Relaxed structures: amorphous SiO2/HfO2 with an oxide layer of 50% Ag and 50% Ti

Each slab has the added oxide between SiO2 below and HfO2 above. Learned potentials melted, quenched and relaxed it. DFT then relaxed only its middle, for up to 12 steps.

A slab (Ag4Hf24O106Si24Ti4), relaxed in r2SCAN:
162
Lattice="10.5 0 0 0 10.5 0 0 0 29" pbc="T T F"
O 4.412 6.795 5.447
O 7.144 5.593 5.548
O 6.762 8.245 5.586
O 9.366 8.758 5.595
O 7.743 0.365 5.781
O 1.712 7.989 5.777
O 9.973 4.476 6.029
O 1.966 5.513 5.983
Si 6.051 6.814 5.962
Si 2.872 6.86 6.167
Si 7.913 9.271 6.175
O 7.751 3.126 6.326
Si 8.308 4.665 6.352
Si 0.274 8.526 6.415
O 5.55 1.588 6.456
Si 7.18 1.645 6.656
Si 0.908 4.649 6.888
O 0.64 10.018 6.906
O 3.124 0.401 7.007
O 1.903 3.441 7.412
Si 4.538 0.977 7.574
O 5.881 6.712 7.574
O 10.245 7.582 7.614
O 8.402 5.485 7.749
O 3.268 7.054 7.745
O 7.734 9.245 7.824
Si 1.796 0.036 7.877
O 4.245 4.676 7.949
O 7.498 1.3 8.234
O 0.429 5.288 8.321
Si 4.544 6.226 8.332
Si 3.195 3.532 8.424
Si 9.655 6.299 8.399
O 5.365 10.351 8.425
O 4.045 2.17 8.532
O 1.057 1.199 8.771
Si 6.973 10.341 8.783
O 2.264 9.379 8.922
O 4.643 6.601 9.886
O 9.191 6.612 9.885
O 2.81 3.828 9.986
O 9.476 0.89 10.184
Si 0.529 1.168 10.291
O 7.245 10.369 10.381
Si 1.859 9.107 10.466
O 0.589 8.14 10.787
O 0.757 2.573 11
O 1.383 0.021 11.101
Si 8.181 1.03 11.15
O 7.368 2.395 11.186
Si 9.737 7.334 11.207
Si 4.463 7.54 11.185
O 3.182 8.522 11.161
Si 2.159 3.293 11.377
O 5.823 8.372 11.462
Ag 5.244 2.231 11.654
O 8.515 8.233 11.763
O 3.065 2.275 12.279
O 1.704 4.48 12.345
O 10.082 6.296 12.368
O 4.224 6.552 12.436
Si 7.062 8.046 12.469
O 8.834 0.776 12.637
Ag 8.011 4.024 12.556
O 6.809 6.487 12.931
O 5.454 4.164 13.084
Si 5.37 5.741 13.264
Ti 0.644 5.34 13.509
Ag 0.731 8.835 13.488
O 7.052 9.041 13.728
O 0.758 1.084 13.911
Si 9.65 0.897 14.049
O 1.836 6.447 14.124
Hf 2.629 1.883 14.302
O 9.718 4.452 14.411
O 4.746 1.732 14.643
O 9.36 9.91 14.715
O 4.838 5.85 14.797
O 9.044 2.023 15.024
O 2.791 3.638 15.061
Ti 3.324 7.269 15.089
O 4.365 8.802 15.058
Si 7.881 9.305 15.118
O 7.151 3.765 15.236
Hf 5.165 3.723 15.261
Si 8.751 3.574 15.419
O 1.715 8.501 15.44
Hf 4.964 0.031 15.912
O 7.073 0.022 15.87
O 2.908 0.571 15.876
O 7.929 8.011 16.036
O 3.202 6.511 16.626
Ti 1.803 9.77 16.655
O 0.958 2.552 16.863
O 9.034 4.002 16.957
O 4.431 3.627 17.079
Hf 2.429 3.93 17.21
O 0.927 5.544 17.366
O 5.38 1.269 17.498
O 0.222 9.985 17.478
O 5.971 5.968 17.628
O 5.719 9.184 17.646
Hf 7.167 7.482 17.871
O 2.856 8.923 17.855
Hf 7.201 0.345 18.111
Ti 9.866 5.082 18.171
O 8.851 1.44 18.396
Hf 2.203 6.959 18.375
O 8.789 6.463 18.489
Hf 0.339 1.995 18.65
O 8.22 9.205 18.699
O 2.541 2.604 18.789
O 3.05 5.155 18.811
Hf 4.415 2.033 19.225
Ag 7.716 3.18 19.179
Hf 4.945 5.694 19.294
Hf 10.123 9.252 19.298
O 0.011 3.849 19.393
Hf 4.517 9.17 19.351
O 3.559 0.338 19.579
O 0.712 7.615 19.566
O 5.704 3.828 19.749
O 3.634 7.374 19.667
O 0.685 0.366 19.812
O 6.138 0.431 19.787
O 6.12 7.468 19.75
O 4.747 2.17 21.441
O 10 2.169 21.417
O 4.746 5.669 21.44
O 9.999 5.668 21.417
O 4.745 9.169 21.441
O 9.999 9.168 21.417
O 2.028 2.162 21.627
O 7.273 2.171 21.625
O 2.027 5.664 21.624
O 7.273 5.669 21.625
O 2.028 9.165 21.627
O 7.271 9.17 21.627
Hf 0.914 0.413 21.905
Hf 6.158 0.42 21.922
Hf 0.914 3.913 21.902
Hf 6.158 3.919 21.923
Hf 0.913 7.414 21.902
Hf 6.158 7.418 21.923
Hf 3.494 2.163 23.024
Hf 8.751 2.168 23.005
Hf 3.493 5.663 23.022
Hf 8.751 5.667 23.005
Hf 3.494 9.163 23.024
Hf 8.749 9.168 23.005
O 2.345 0.413 23.445
O 4.789 0.417 23.397
O 7.602 0.421 23.44
O 10.041 0.418 23.373
O 2.346 3.913 23.44
O 4.789 3.917 23.398
O 7.604 3.92 23.441
O 10.044 3.915 23.373
O 2.346 7.413 23.441
O 4.789 7.415 23.398
O 7.604 7.418 23.439
O 10.043 7.419 23.372

A slab (Ag4Hf24O106Si24Ti4), relaxed in r2SCAN:
162
Lattice="10.5 0 0 0 10.5 0 0 0 29" pbc="T T F"
O 4.008 6.889 5.382
O 0.987 2.714 5.52
O 1.86 5.415 5.508
O 1.375 8.033 5.566
O 0.278 0.039 5.712
O 5.607 4.732 5.752
O 6.736 7.254 5.767
O 9.162 8.438 5.92
Si 2.464 6.873 5.979
O 5.872 1.86 6.103
Si 0.933 4.253 6.141
Si 5.41 6.345 6.076
O 9.908 4.815 6.247
Si 0.179 8.973 6.219
Si 1.073 1.298 6.371
O 6.916 9.828 6.365
O 2.594 0.757 6.593
Si 6.163 3.413 6.569
O 7.766 3.491 6.588
Si 7.649 8.38 6.557
Si 6.219 0.589 7.1
Si 8.824 4.387 7.387
O 2.664 7.051 7.598
O 1.383 4.031 7.671
O 5.21 6.527 7.674
O 4.829 0.07 7.796
O 0.377 8.959 7.817
O 0.527 1.597 7.901
Si 3.307 0.58 8.048
O 5.564 3.476 8.07
O 8.032 5.595 8.067
O 7.292 1.156 8.212
O 7.77 8.082 8.168
Si 3.836 6.4 8.525
Si 0.557 3.048 8.65
O 9.531 3.603 8.628
O 3.46 4.846 8.648
O 3.392 2.081 8.67
Si 4.21 3.451 8.934
O 2.446 10.055 9.01
Si 7.935 6.797 9.114
Si 1.097 9.247 9.228
Si 7.334 0.782 9.848
O 9.377 6.76 9.796
O 4.088 7.113 9.923
O 1.275 7.83 10.004
O 0.931 3.301 10.225
O 6.746 6.733 10.213
O 0.294 10.211 10.237
O 5.895 0.271 10.43
O 4.77 3.533 10.435
O 8.313 10.083 10.385
O 7.782 2.123 10.605
Si 0.063 7.11 10.806
Si 5.335 7.05 10.956
O 9.091 4.216 11.334
Si 9.639 9.83 11.297
Si 0.219 4.168 11.468
O 0.648 5.754 11.464
O 5.304 8.467 11.7
O 9.888 8.26 11.771
Si 8.022 3.115 11.854
Si 5.09 4.15 11.883
Si 5.593 10.067 11.877
O 5.023 5.795 11.968
O 6.605 3.758 12.309
O 4.334 0.369 12.527
O 9.814 0.163 12.661
O 3.964 3.467 12.809
O 1.718 1.152 12.919
O 0.603 3.46 12.861
O 6.792 10.169 12.942
O 8.696 2.409 13.147
Ti 3.346 1.755 13.178
Ti 0.014 1.756 13.5
Ag 0.178 9.27 14.248
Ag 4.58 6.472 14.67
O 7.925 8.178 14.807
Hf 6.544 9.654 14.836
O 4.96 8.586 14.857
O 3.295 2.066 14.987
Ag 7.72 2.668 15.043
O 0.14 1.397 15.269
Ag 3.027 9.42 15.331
O 6.083 0.958 15.54
O 7.729 5.249 15.456
O 10.42 7.678 15.605
O 4.647 4.446 15.673
Ti 8.635 6.871 15.73
Si 3.606 3.241 16.02
O 2.238 3.645 16.834
Hf 6.324 5.004 16.89
O 1.737 9.866 17.079
O 7.002 2.994 17.199
O 7.291 6.982 17.171
O 6.993 9.678 17.233
Hf 0.379 1.055 17.334
O 4.372 2.517 17.272
O 9.721 9.902 17.319
O 9.981 3.005 17.424
O 9.729 6.263 17.404
O 1.824 6.406 17.361
Hf 5.841 1.073 17.513
O 4.873 6.598 17.469
Hf 0.592 8.136 17.522
O 4.572 9.824 17.522
Hf 0.644 4.732 17.762
Ti 5.811 8.249 17.953
O 1.966 1.34 18.637
O 7.266 4.843 18.741
Hf 8.411 2.985 18.772
Hf 3.284 6.418 18.839
Hf 8.394 9.93 18.844
Hf 3.075 10.012 18.835
O 7.291 1.174 18.932
Hf 3.233 2.991 18.937
Hf 8.395 6.495 18.939
O 2.064 8.242 19.02
O 9.763 1.153 19.219
O 1.926 4.617 19.237
O 9.784 8.171 19.231
O 4.453 4.65 19.277
O 7.152 8.223 19.293
O 4.476 1.201 19.36
O 9.733 4.698 19.359
O 4.528 8.164 19.374
O 3.353 2.932 20.987
O 8.603 2.935 20.976
O 3.353 6.431 20.987
O 8.607 6.437 20.973
O 3.349 9.939 20.988
O 8.603 9.945 20.973
O 0.635 2.936 21.178
O 5.881 2.933 21.181
O 0.635 6.433 21.175
O 5.881 6.436 21.173
O 0.632 9.937 21.18
O 5.879 9.936 21.174
Hf 4.764 1.185 21.47
Hf 10.018 1.188 21.461
Hf 4.767 4.684 21.467
Hf 10.02 4.684 21.458
Hf 4.766 8.185 21.468
Hf 10.022 8.185 21.456
Hf 2.104 2.933 22.573
Hf 7.358 2.934 22.564
Hf 2.103 6.431 22.571
Hf 7.357 6.436 22.558
Hf 2.102 9.934 22.574
Hf 7.356 9.936 22.559
O 3.4 1.184 22.949
O 8.652 1.188 22.936
O 3.401 4.68 22.943
O 8.651 4.686 22.929
O 3.401 8.183 22.943
O 8.654 8.188 22.926
O 0.957 1.186 22.994
O 6.21 1.183 22.992
O 0.956 4.685 22.994
O 6.211 4.688 22.989
O 0.959 8.182 22.989
O 6.213 8.187 22.987

A slab (Ag4Hf24O106Si24Ti4), relaxed in r2SCAN:
162
Lattice="10.5 0 0 0 10.5 0 0 0 29" pbc="T T F"
O 7.545 0.778 5.381
O 10.329 0.141 5.498
O 1.851 8.677 5.609
O 4.796 1.503 5.725
O 2.401 5.958 5.827
O 2.276 0.732 5.875
O 6.737 3.185 5.894
Si 8.825 0.057 6.11
Si 6.364 1.635 6.138
O 4.416 7.71 6.111
O 8.548 8.969 6.105
Si 1.202 10.078 6.203
O 6.147 5.694 6.305
Si 2.773 7.508 6.263
O 2.776 3.269 6.385
Si 3.366 1.736 6.492
O 0.393 4.509 6.841
Si 2.027 4.667 6.795
Si 6.69 4.343 7.006
O 9.346 6.672 7.046
Si 5.548 6.995 7.067
Si 8.456 7.984 7.371
O 8.212 4.478 7.549
O 8.913 0.657 7.642
O 6.854 7.806 7.579
O 6.475 1.238 7.721
Si 9.656 5.201 7.657
O 0.888 9.844 7.793
O 2.497 7.604 7.862
O 3.584 1.217 8.008
O 5.593 3.934 8.148
O 2.55 5.073 8.283
O 4.798 6.534 8.427
Si 7.773 1.135 8.704
O 9.142 8.653 8.675
Si 3.217 6.475 8.773
Si 0.05 9.358 9.095
O 10.115 5.268 9.204
O 8.29 2.522 9.378
Si 3.919 1.175 9.576
Si 5.388 3.662 9.748
O 0.871 8.184 9.822
O 5.249 2.049 9.926
O 7.501 0.148 9.966
O 10.434 0.037 10.21
O 2.652 1.917 10.267
O 2.803 6.808 10.293
O 3.993 4.185 10.427
O 4.14 10.304 10.418
O 6.68 4.139 10.592
O 1.306 4.078 10.712
Si 10.472 4.949 10.703
Si 8.008 3.228 10.83
Si 2.692 3.364 10.962
Si 1.49 7.502 11.208
O 9.229 4.152 11.356
O 0.299 6.309 11.507
Si 7.59 0.427 11.577
Si 0.02 10.209 11.817
O 7.809 2.009 11.864
Si 4.573 10.185 12.004
O 6.148 0.047 12.22
O 0.775 8.813 12.158
O 8.905 10.185 12.244
O 5.074 5.989 12.332
O 4.462 8.656 12.444
O 0.876 0.914 12.528
O 2.647 3.046 12.591
O 2.451 7.049 12.593
Si 4.04 7.138 12.818
O 3.543 0.598 12.93
Ag 9.386 7.002 13.132
Si 2.219 1.536 13.213
O 7.057 4.083 13.598
Ag 1.761 4.905 13.675
Ti 6.127 5.588 13.863
O 7.362 6.914 14.104
O 4.393 6.934 14.431
O 1.805 1.949 14.736
O 0.743 6.42 14.752
O 9.604 8.623 15.18
O 9.384 3.148 15.287
O 2.357 8.884 15.346
Hf 7.311 3.297 15.434
O 6.061 9.264 15.488
Ti 0.769 7.919 15.636
Hf 7.75 8.178 15.635
O 6.291 1.655 15.685
O 5.953 4.939 15.651
Hf 4.198 8.396 15.797
Ti 0.525 2.796 15.874
O 7.434 6.886 17.097
Ag 2.381 0.243 17.173
Hf 6.262 0.319 17.172
O 0.236 1.64 17.199
O 1.151 4.062 17.15
O 4.141 6.979 17.239
Ag 9.572 5.529 17.335
O 1.112 6.987 17.273
O 7.553 4.042 17.38
O 7.924 9.441 17.413
O 4.466 9.649 17.442
O 0.348 9.499 17.491
O 8.024 1.37 17.655
O 4.188 4.368 17.668
Hf 5.989 5.415 17.732
Hf 2.535 5.596 17.907
Ti 9.509 0.217 18.102
O 5.613 1.681 18.524
O 2.53 1.855 18.824
Hf 0.771 2.853 19.009
Hf 7.904 2.879 19.049
Hf 7.716 8.055 19.031
Hf 0.756 8.182 19.017
Hf 4.188 2.892 19.082
O 5.952 6.906 19.145
O 9.494 7.12 19.062
Hf 4.257 8.337 19.072
O 2.566 6.947 19.324
O 9.688 1.58 19.428
O 9.512 4.094 19.402
O 6.102 4.151 19.474
O 2.348 4.307 19.508
O 2.519 9.431 19.509
O 6.068 9.454 19.486
O 9.417 9.549 19.552
O 0.751 8.319 21.148
O 4.26 8.317 21.148
O 7.771 8.319 21.148
O 0.758 3.067 21.156
O 4.259 3.067 21.153
O 7.762 3.069 21.151
O 0.758 0.346 21.343
O 4.26 0.342 21.344
O 7.761 0.345 21.34
O 0.757 5.593 21.345
O 4.258 5.592 21.345
O 7.759 5.595 21.34
Hf 2.506 4.478 21.638
Hf 6.009 4.479 21.635
Hf 9.507 4.476 21.636
Hf 2.507 9.731 21.632
Hf 6.012 9.73 21.63
Hf 9.51 9.727 21.634
Hf 0.758 1.812 22.738
Hf 4.26 1.814 22.735
Hf 7.761 1.812 22.734
Hf 0.756 7.066 22.733
Hf 4.259 7.065 22.732
Hf 7.761 7.065 22.731
O 2.509 3.107 23.111
O 6.011 3.107 23.106
O 9.505 3.104 23.11
O 2.505 8.358 23.1
O 6.012 8.357 23.1
O 9.51 8.356 23.111
O 2.509 0.666 23.159
O 6.01 0.665 23.158
O 9.509 0.661 23.161
O 2.507 5.918 23.16
O 6.009 5.917 23.159
O 9.506 5.913 23.161

A slab (Ag4Hf24O106Si24Ti4), relaxed in r2SCAN:
162
Lattice="10.5 0 0 0 10.5 0 0 0 29" pbc="T T F"
O 3.939 5.173 5.482
O 6.318 6.711 5.459
O 8.316 8.392 5.638
O 1.421 1.264 5.713
O 9.181 1.003 5.779
O 1.202 4.577 5.778
O 3.978 0.631 5.914
O 5.67 9.144 5.946
O 0.269 9.429 5.914
O 8.992 4.563 5.976
O 10.44 6.802 5.985
O 6.534 1.057 6.138
Si 5.37 5.598 6.151
Si 6.825 8.054 6.22
Si 0.126 0.5 6.297
O 6.305 4.277 6.307
Si 9.786 8.22 6.344
Si 2.709 4.539 6.37
Si 10.389 5.257 6.458
Si 5.329 0.082 6.588
Si 2.78 1.459 6.582
O 3.137 3.019 6.667
Si 7.97 1.132 6.861
Si 7.769 4.099 6.966
O 8.038 2.604 7.496
O 4.993 6.322 7.552
O 2.613 5.385 7.754
O 7.034 8.044 7.849
O 0.086 0.824 7.909
O 9.595 8.329 7.959
O 8.042 10.459 7.973
O 2.591 0.856 8.083
O 10.423 5.112 8.093
O 5.168 0.045 8.211
O 7.86 4.992 8.315
Si 8.206 8.943 8.538
Si 3.793 6.082 8.595
Si 1.27 0.757 9.01
Si 9.235 4.966 9.185
O 3.339 7.536 9.25
O 9.408 3.399 9.554
O 1.539 9.719 9.561
Si 4.98 0.63 9.722
O 4.364 2.168 9.788
O 4.131 4.957 9.753
Si 2.834 8.874 10.081
O 8.265 8.864 10.148
O 0.911 1.75 10.212
O 4.018 9.965 10.37
O 6.377 0.727 10.539
Si 4.689 3.607 10.51
O 9.313 5.798 10.53
O 6.318 3.794 10.635
Si 10.069 2.542 10.715
O 8.923 1.51 11.167
O 2.303 8.259 11.516
Si 7.459 1.06 11.724
Si 8.654 8.915 11.737
O 0.02 3.655 11.805
O 10.257 9.132 11.929
Si 9.713 5.08 11.966
O 4.294 3.602 12.088
Ag 3.848 6.647 12.239
O 6.026 6.012 12.341
Ti 6.592 4.098 12.402
O 7.827 10.138 12.419
O 8.156 7.594 12.531
O 0.165 6.155 12.632
Si 1.242 9.005 12.56
O 8.325 4.659 12.725
O 6.885 2.145 12.789
O 1.933 10.436 12.932
Si 6.827 7.053 13.3
O 2.795 4.978 13.589
Si 3.853 3.751 13.841
O 5.912 8.284 13.788
O 1.278 8.194 13.947
O 3.264 2.231 14.045
O 5.512 4.082 14.05
Hf 1.166 5.914 14.316
Ti 2.926 0.494 14.375
O 7.186 6.229 14.687
O 4.507 10.242 14.834
O 10.426 4.501 14.904
Ag 6.307 1.583 15.081
O 10.065 7.049 15.488
Ti 5.514 8.802 15.536
Hf 8.907 5.49 15.617
O 3.895 4.041 15.661
Ti 5.618 5.108 15.716
O 2.166 6.849 15.823
O 4.931 6.913 15.866
O 1.994 10.417 15.88
Hf 0.874 8.551 16.015
O 7.16 4.249 16.274
O 6.978 9.393 16.336
O 9.836 9.354 16.968
O 6.995 1.67 17.405
O 9.505 1.675 17.39
Hf 3.399 6.867 17.373
O 4.494 8.882 17.39
O 4.286 1.573 17.477
O 4.918 5.125 17.547
O 9.17 5.096 17.523
Hf 3.267 3.514 17.635
O 2.043 8.455 17.713
Hf 8.297 10.488 17.654
Hf 2.89 0.009 17.9
O 1.779 2.246 17.914
Hf 8.303 3.29 17.874
O 2.358 5.239 18.014
Ag 0.369 5.497 18.949
Hf 5.602 1.639 18.987
O 6.847 7.062 19.003
Ag 0.166 8.386 19.045
Hf 0.218 1.564 19.064
Hf 5.603 8.66 19.111
O 6.737 10.289 19.05
O 1.502 0.034 19.221
O 6.777 3.542 19.176
Hf 5.869 5.372 19.247
O 4.253 6.942 19.446
O 9.285 0.085 19.47
O 9.493 3.234 19.532
O 4.202 3.35 19.469
O 4.225 10.428 19.522
O 0.079 1.667 21.174
O 5.33 1.667 21.176
O 0.08 5.176 21.172
O 5.33 5.172 21.175
O 0.081 8.674 21.173
O 5.33 8.673 21.175
O 2.803 1.677 21.369
O 8.052 1.678 21.369
O 2.803 5.176 21.37
O 8.051 5.176 21.368
O 2.803 8.675 21.368
O 8.054 8.675 21.369
Hf 3.917 3.427 21.662
Hf 9.166 3.428 21.658
Hf 3.918 6.927 21.659
Hf 9.168 6.926 21.656
Hf 3.918 10.426 21.658
Hf 9.168 10.426 21.657
Hf 1.332 1.673 22.758
Hf 6.582 1.674 22.76
Hf 1.331 5.175 22.758
Hf 6.583 5.175 22.76
Hf 1.332 8.675 22.758
Hf 6.584 8.674 22.759
O 0.039 3.427 23.128
O 5.289 3.425 23.133
O 0.038 6.928 23.13
O 5.289 6.929 23.131
O 0.039 10.426 23.13
O 5.29 10.427 23.131
O 2.48 3.425 23.186
O 7.73 3.427 23.185
O 2.48 6.925 23.183
O 7.731 6.924 23.184
O 2.479 10.425 23.182
O 7.731 10.425 23.182

A slab (Ag4Hf24O106Si24Ti4), relaxed in r2SCAN:
162
Lattice="10.5 0 0 0 10.5 0 0 0 29" pbc="T T F"
O 1.486 5.811 5.4
O 1.448 0.438 5.694
O 2.027 2.975 5.656
O 0.643 8.482 5.757
O 9.312 0.175 6.075
O 3.98 1.221 6.072
Si 1.259 4.335 6.114
O 6.756 0.891 6.237
O 10.128 4.132 6.153
Si 1.515 7.2 6.309
O 5.111 9.277 6.318
Si 0.287 9.986 6.316
Si 2.407 1.551 6.39
O 3.102 7.544 6.523
Si 5.26 0.381 6.642
Si 8.188 0.898 7.049
Si 4.492 8.036 7.201
O 7.865 5.227 7.33
O 8.543 2.497 7.376
Si 9.067 4.085 7.409
O 5.612 6.841 7.397
O 1.867 4.511 7.617
O 0.76 6.857 7.716
O 0.387 9.993 7.939
O 2.063 1.444 8.02
O 5.217 0.581 8.243
Si 6.961 6.324 8.195
O 8.077 10.421 8.394
Si 0.943 5.465 8.537
O 7.754 7.709 8.628
O 10.018 4.666 8.66
O 4.125 8.691 8.658
Si 0.948 0.635 8.941
Ag 3.279 3.186 9.351
Si 7.731 9.161 9.379
Si 4.861 9.972 9.351
O 6.698 5.447 9.54
O 10.336 1.632 9.57
O 1.633 5.811 9.912
O 6.241 9.398 9.963
O 1.569 10.174 10.09
O 8.361 3.328 10.203
O 4.116 0.361 10.437
O 8.768 9.117 10.594
Si 7.23 4.417 10.697
Si 9.741 2.622 10.757
O 0.39 3.683 11.14
O 5.913 3.611 11.158
O 2.178 2.04 11.335
Si 1.251 6.525 11.342
O 10.207 7.04 11.357
O 2.177 7.872 11.389
O 3.418 4.099 11.473
Si 1.677 9.396 11.513
Si 3.408 1.056 11.72
O 7.87 5.251 11.918
Si 9.461 8.405 11.88
Si 1.827 3.758 12.002
O 9.328 1.819 12.127
Si 4.749 3.549 12.3
O 0.229 9.404 12.256
O 1.587 5.419 12.429
O 2.752 10.223 12.436
O 4.49 1.921 12.545
O 8.46 8.183 13.101
Si 8.088 4.826 13.479
Ag 1.02 0.909 13.616
Si 8.537 1.95 13.567
O 1.701 3.239 13.561
O 7.59 3.266 13.58
O 4.975 4.324 13.653
O 7.659 0.609 13.761
O 9.626 4.772 13.959
O 7.361 5.955 14.386
O 9.644 2.125 14.788
Ti 8.335 7.512 14.875
O 5.312 10.252 14.895
Hf 0.566 3.939 14.987
O 10.079 7.306 15.028
Si 6.855 0.153 15.114
O 2.731 1.229 15.2
Ag 4.046 3.068 15.26
O 0.098 10.019 15.32
Ag 5.121 5.723 15.412
O 2.695 8.881 15.559
O 7.611 9.27 15.685
Ti 3.667 10.384 15.745
O 1.55 5.384 15.876
O 6.957 1.422 16.107
Hf 0.882 8.307 16.134
Ti 10.415 0.987 16.287
O 0.86 2.692 16.659
O 7.942 6.905 16.74
O 4.253 6.403 17.351
O 3.765 0.61 17.532
O 9.09 0.607 17.531
O 1.16 0.32 17.599
O 6.196 3.828 17.583
O 9.906 8.444 17.593
O 3.238 3.564 17.669
O 8.711 3.768 17.698
Hf 2.419 5.546 17.651
O 1.671 7.431 17.842
Hf 7.846 8.858 17.791
Hf 7.405 2.055 17.948
Ti 2.265 1.904 18.002
Hf 7.401 5.472 18.106
O 6.561 10.379 18.271
O 6.608 7.588 18.665
O 0.781 5.302 18.913
Hf 4.793 3.751 19.14
Hf 4.843 0.296 19.213
Hf 10.03 3.766 19.225
Hf 4.769 7.11 19.199
Hf 10.297 0.206 19.269
O 0.858 2.141 19.271
Hf 0.135 7.506 19.258
O 5.96 2.082 19.382
O 5.967 5.377 19.543
O 3.434 1.945 19.63
O 3.425 5.493 19.646
O 8.776 5.551 19.604
O 4.012 8.975 19.584
O 8.806 9.108 19.646
O 8.766 1.993 19.661
O 0.943 9.153 19.811
O 4.673 0.267 21.321
O 9.92 0.276 21.309
O 4.677 3.769 21.318
O 9.922 3.774 21.312
O 4.677 7.261 21.324
O 9.924 7.271 21.313
O 2.146 0.262 21.505
O 7.392 0.277 21.513
O 2.147 3.761 21.507
O 7.395 3.779 21.517
O 2.151 7.26 21.512
O 7.395 7.274 21.516
Hf 3.263 2.013 21.798
Hf 8.508 2.026 21.797
Hf 3.265 5.51 21.802
Hf 8.51 5.525 21.802
Hf 3.263 9.013 21.803
Hf 8.508 9.026 21.796
Hf 0.673 0.264 22.893
Hf 5.924 0.272 22.906
Hf 0.674 3.762 22.896
Hf 5.924 3.772 22.908
Hf 0.675 7.262 22.897
Hf 5.926 7.269 22.911
O 1.822 2.01 23.32
O 4.63 2.021 23.275
O 7.073 2.023 23.328
O 9.88 2.022 23.269
O 1.819 5.509 23.32
O 4.627 5.513 23.284
O 7.072 5.525 23.334
O 9.878 5.52 23.275
O 1.818 9.012 23.32
O 4.627 9.019 23.282
O 7.07 9.023 23.325
O 9.877 9.025 23.267

A slab (Ag4Hf24O106Si24Ti4), relaxed in r2SCAN:
162
Lattice="10.5 0 0 0 10.5 0 0 0 28" pbc="T T F"
O 3.78 10.468 5.002
O 1.109 0.936 5.081
O 9.047 0.356 5.292
O 6.567 9.819 5.261
O 8.426 7.992 5.419
Si 2.573 0.771 5.762
Si 8.095 9.594 5.793
Si 10.237 1.318 5.916
O 10.096 2.97 5.926
O 6.473 6.124 5.918
Si 5.128 10.182 5.926
O 3.135 2.263 6.1
O 8.878 5.301 6.165
Si 7.968 6.648 6.275
O 5.051 3.951 6.446
O 5.435 1.147 6.608
O 4.681 8.892 6.812
Si 4.541 2.48 6.896
Si 9.962 4.317 6.888
Si 5.628 5.337 7.069
O 0.673 5.413 7.168
O 2.347 10.496 7.197
O 8.275 9.634 7.406
O 10.433 0.871 7.471
O 2.32 7.533 7.586
O 4.578 6.407 7.676
O 7.896 7.128 7.844
Si 3.906 7.888 7.825
O 10.276 7.886 8.05
Si 0.96 6.769 8.062
Si 1.273 0.52 8.302
O 9.624 3.639 8.335
O 6.603 4.826 8.267
Si 8.754 8.41 8.358
O 4.354 2.448 8.503
O 1.794 2.005 8.812
Si 3.085 2.696 9.425
O 2.854 4.286 9.417
O 4.026 8.443 9.356
O 1.156 6.311 9.6
O 1.026 10.097 9.562
Si 7.196 5.045 9.724
Si 9.164 3.8 9.88
O 8.786 5.442 9.925
O 8.549 8.767 9.955
O 7.499 3.476 10.167
Si 2.233 5.403 10.351
O 6.293 6.001 10.625
Ag 0.122 1.077 10.804
O 3.483 2.181 10.909
O 3.425 6.337 10.901
Si 3.768 7.92 10.858
O 9.918 3.075 11.05
Si 8.874 8.633 11.544
O 1.457 4.684 11.564
O 5.153 8.084 11.689
O 2.545 8.646 11.657
O 10.374 8.068 11.788
Si 6.27 6.943 11.929
O 7.707 7.684 12.224
Ag 7.969 3.362 12.509
Si 1.285 8.182 12.55
O 8.861 9.975 12.488
Ti 3.678 1.551 12.562
O 4.853 0.128 12.882
Si 0.927 5.168 12.979
O 9.806 5.208 13.24
O 5.857 6.028 13.189
O 1.52 6.686 13.19
O 2.08 1.638 13.37
O 7.336 1.252 13.457
O 4.962 2.444 13.562
Si 8.761 0.489 13.764
O 9.851 1.668 13.789
Si 5.779 1.057 13.867
O 1.263 9.101 13.891
O 1.578 4.266 14.139
Ag 6.568 8.713 14.642
Hf 0.945 2.412 14.732
O 7.555 4.798 14.716
Si 9.118 5.165 14.72
Ti 5.809 5.524 14.96
Ag 2.784 6.151 15.046
O 8.743 10.266 15.246
O 3.28 0.256 15.292
O 4.864 7.148 15.329
O 5.851 0.451 15.364
O 4.625 4.225 15.43
O 9.838 3.906 15.537
O 9.358 6.566 15.509
Ti 1.886 9.681 15.48
O 0.773 0.588 15.84
O 2.233 2.717 16.518
Hf 4.476 0.133 16.838
O 3.166 8.813 16.872
Ti 3.792 3.585 16.954
O 6.192 5.871 16.951
O 0.653 8.899 16.955
Hf 9.65 0.061 17.071
O 0.765 5.557 17.219
O 5.751 9.041 17.197
O 5.003 2.121 17.326
O 3.51 5.497 17.288
Hf 9.977 7.193 17.294
Hf 4.62 7.267 17.376
O 10.254 2.05 17.527
Hf 9.761 4.008 17.556
O 8.708 8.724 17.807
O 7.871 3.52 18.027
O 7.916 0.612 18.102
O 2.895 0.416 18.315
O 8.852 5.829 18.276
Hf 1.598 1.989 18.553
Hf 6.563 2.09 18.648
Hf 6.965 5.378 18.668
Hf 2.064 5.532 18.748
Hf 1.927 9.03 18.664
Hf 7.009 9.267 18.702
O 2.947 3.597 18.756
O 3.152 7.358 18.939
O 0.465 0.143 19.083
O 6.004 7.298 19.101
O 0.577 7.363 19.128
O 5.657 0.276 19.189
O 0.481 3.86 19.184
O 5.695 3.878 19.225
O 1.675 2.054 20.801
O 6.928 2.054 20.807
O 1.678 5.55 20.799
O 6.927 5.556 20.808
O 1.677 9.051 20.801
O 6.93 9.051 20.805
O 4.402 2.057 21.003
O 9.648 2.055 20.995
O 4.4 5.558 21.002
O 9.65 5.558 20.994
O 4.4 9.059 21.003
O 9.652 9.055 20.995
Hf 0.265 0.307 21.283
Hf 5.516 0.307 21.294
Hf 0.264 3.806 21.281
Hf 5.516 3.809 21.292
Hf 0.266 7.306 21.282
Hf 5.514 7.309 21.293
Hf 2.929 2.056 22.387
Hf 8.182 2.054 22.389
Hf 2.928 5.554 22.388
Hf 8.183 5.556 22.389
Hf 2.927 9.055 22.389
Hf 8.184 9.053 22.389
O 1.636 0.306 22.756
O 4.075 0.307 22.818
O 6.89 0.305 22.764
O 9.331 0.305 22.811
O 1.635 3.807 22.755
O 4.076 3.806 22.815
O 6.888 3.808 22.764
O 9.329 3.806 22.808
O 1.634 7.306 22.756
O 4.074 7.306 22.816
O 6.888 7.311 22.763
O 9.331 7.304 22.812
